Relaxed crystal structures

Li2CuAsO4 (Pmn21), relaxed in r2SCAN:
{"group": "Pmn2_1", "cell": {"a": 6.364, "b": 5.374, "c": 5.088}, "sites": [["Li", "4b", 0.2498, 0.328, 0.987], ["Cu", "2a", 0.5, 0.7925, 0.9812], ["As", "2a", 0, 0.8273, 0.9936], ["O", "4b", 0.2149, 0.676, 0.8725], ["O", "2a", 0, 0.1285, 0.8944], ["O", "2a", 0.5, 0.1904, 0.8254]]}

Li2CuAsO4 (Pmn21), relaxed in PBEsol:
{"group": "Pmn2_1", "cell": {"a": 6.327, "b": 5.393, "c": 5.094}, "sites": [["Li", "4b", 0.2497, 0.3282, 0.987], ["Cu", "2a", 0.5, 0.7958, 0.982], ["As", "2a", 0, 0.8291, 0.9934], ["O", "4b", 0.2179, 0.6756, 0.8729], ["O", "2a", 0, 0.13, 0.8889], ["O", "2a", 0.5, 0.1853, 0.8273]]}

Li3CuSbO5 (P-1), relaxed in r2SCAN:
{"group": "P-1", "cell": {"a": 5.11, "b": 7.86, "c": 5.389, "alpha": 105.65, "beta": 96.72, "gamma": 109.69}, "sites": [["Li", "1a", 0, 0, 0], ["Li", "1g", 0, 0.5, 0.5], ["Li", "2i", 0.6199, 0.1062, 0.2804], ["Li", "2i", 0.7942, 0.3178, 0.901], ["Cu", "2i", 0.3949, 0.3939, 0.1998], ["Sb", "2i", 0.2109, 0.2091, 0.6059], ["O", "2i", 0.8144, 0.049, 0.6301], ["O", "2i", 0.3806, 0.1613, 0.923], ["O", "2i", 0.0368, 0.2472, 0.2846], ["O", "2i", 0.5959, 0.3483, 0.5738], ["O", "2i", 0.2029, 0.4503, 0.8259]]}

Li3CuWO5 (P-1), relaxed in r2SCAN:
{"group": "P-1", "cell": {"a": 5.365, "b": 7.647, "c": 5.21, "alpha": 105.61, "beta": 102.42, "gamma": 105.64}, "sites": [["Li", "1a", 0, 0, 0], ["Li", "1g", 0, 0.5, 0.5], ["Li", "2i", 0.6192, 0.1133, 0.2791], ["Li", "2i", 0.7967, 0.2906, 0.9163], ["Cu", "2i", 0.36, 0.4085, 0.1822], ["W", "2i", 0.2115, 0.2193, 0.6179], ["O", "2i", 0.8459, 0.0497, 0.6336], ["O", "2i", 0.394, 0.1573, 0.9272], ["O", "2i", 0.0094, 0.2425, 0.2809], ["O", "2i", 0.5439, 0.3203, 0.5604], ["O", "2i", 0.129, 0.4264, 0.8176]]}

Li3BiCuO5 (P-1), relaxed in r2SCAN:
{"group": "P-1", "cell": {"a": 5.168, "b": 8.022, "c": 5.452, "alpha": 104.68, "beta": 97.8, "gamma": 108.89}, "sites": [["Li", "1a", 0, 0, 0], ["Li", "1g", 0, 0.5, 0.5], ["Li", "2i", 0.6181, 0.1095, 0.257], ["Li", "2i", 0.8039, 0.3187, 0.9148], ["Cu", "2i", 0.3933, 0.3933, 0.1989], ["Bi", "2i", 0.2174, 0.2104, 0.6073], ["O", "2i", 0.8061, 0.0524, 0.6383], ["O", "2i", 0.3931, 0.161, 0.9461], ["O", "2i", 0.0316, 0.2491, 0.2661], ["O", "2i", 0.6164, 0.3617, 0.5858], ["O", "2i", 0.2142, 0.4614, 0.8283]]}

Li3CuNbO5 (P-1), relaxed in r2SCAN:
{"group": "P-1", "cell": {"a": 5.098, "b": 7.815, "c": 5.311, "alpha": 105.03, "beta": 97.36, "gamma": 110}, "sites": [["Li", "1a", 0, 0, 0], ["Li", "1g", 0, 0.5, 0.5], ["Li", "2i", 0.6065, 0.0977, 0.2771], ["Li", "2i", 0.7996, 0.3047, 0.9173], ["Cu", "2i", 0.3921, 0.3928, 0.1961], ["Nb", "2i", 0.2169, 0.2141, 0.6057], ["O", "2i", 0.8155, 0.0468, 0.6329], ["O", "2i", 0.3844, 0.1596, 0.9301], ["O", "2i", 0.0295, 0.2473, 0.2766], ["O", "2i", 0.6017, 0.3497, 0.5789], ["O", "2i", 0.202, 0.4517, 0.8234]]}

Li2CuAsO4 (Pc), relaxed in r2SCAN:
{"group": "Pn", "cell": {"a": 6.253, "b": 5.475, "c": 5.094, "beta": 89.8}, "sites": [["Cu", "2a", 0.25, 0.3463, 0.987], ["Li", "2a", 0.7576, 0.3298, 0.9747], ["Li", "2a", 0.5062, 0.8366, 0.9757], ["As", "2a", 0.0061, 0.8337, 0.9806], ["O", "2a", 0.2298, 0.6968, 0.8579], ["O", "2a", 0.7838, 0.6768, 0.8863], ["O", "2a", 0.9963, 0.1228, 0.8608], ["O", "2a", 0.5151, 0.1639, 0.8133]]}

Li2CuHfO4 (I-4m2), relaxed in r2SCAN:
{"group": "I-4m2", "cell": {"a": 4.109, "c": 9.208}, "sites": [["Cu", "2a", 0, 0, 0], ["Li", "2b", 0, 0, 0.5], ["Hf", "2c", 0, 0.5, 0.25], ["Li", "2d", 0, 0.5, 0.75], ["O", "4e", 0, 0, 0.2564], ["O", "4f", 0, 0.5, 0.0202]]}

Li2CuTiO4 (I-4m2), relaxed in r2SCAN:
{"group": "I-4m2", "cell": {"a": 3.935, "c": 9.235}, "sites": [["Cu", "2a", 0, 0, 0], ["Li", "2b", 0, 0, 0.5], ["Ti", "2c", 0, 0.5, 0.25], ["Li", "2d", 0, 0.5, 0.75], ["O", "4e", 0, 0, 0.2553], ["O", "4f", 0, 0.5, 0.0347]]}

Li2CuHfO4 (C2/m), relaxed in r2SCAN:
{"group": "C2/m", "cell": {"a": 10.934, "b": 4.103, "c": 7.812, "beta": 110.18}, "sites": [["Cu", "4i", 0.1271, 0, 0.1899], ["Hf", "4i", 0.1322, 0, 0.6925], ["Li", "4i", 0.5835, 0, 0.4008], ["Li", "4i", 0.6544, 0, 0.9647], ["O", "4i", 0.3847, 0, 0.32], ["O", "4i", 0.8607, 0, 0.0463], ["O", "4i", 0.3338, 0, 0.7788], ["O", "4i", 0.9178, 0, 0.5946]]}

Li2CuHfO4 (Imm2), relaxed in r2SCAN:
{"group": "Imm2", "cell": {"a": 4.094, "b": 4.111, "c": 9.273}, "sites": [["Cu", "2a", 0, 0, 0], ["Li", "2a", 0, 0, 0.4991], ["Hf", "2b", 0, 0.5, 0.2452], ["Li", "2b", 0, 0.5, 0.7834], ["O", "2a", 0, 0, 0.2555], ["O", "2a", 0, 0, 0.7434], ["O", "2b", 0, 0.5, 0.0152], ["O", "2b", 0, 0.5, 0.4727]]}

Li3CuSbO5 (P-1), relaxed in PBEsol:
{"group": "P-1", "cell": {"a": 5.106, "b": 7.858, "c": 5.39, "alpha": 105.47, "beta": 96.97, "gamma": 109.64}, "sites": [["Li", "1a", 0, 0, 0], ["Li", "1g", 0, 0.5, 0.5], ["Li", "2i", 0.618, 0.1069, 0.2793], ["Li", "2i", 0.7951, 0.3178, 0.905], ["Cu", "2i", 0.3948, 0.3941, 0.2002], ["Sb", "2i", 0.2114, 0.2095, 0.6065], ["O", "2i", 0.8118, 0.0493, 0.6298], ["O", "2i", 0.3818, 0.161, 0.9261], ["O", "2i", 0.0355, 0.2471, 0.2819], ["O", "2i", 0.5994, 0.3497, 0.5769], ["O", "2i", 0.2036, 0.4522, 0.8244]]}
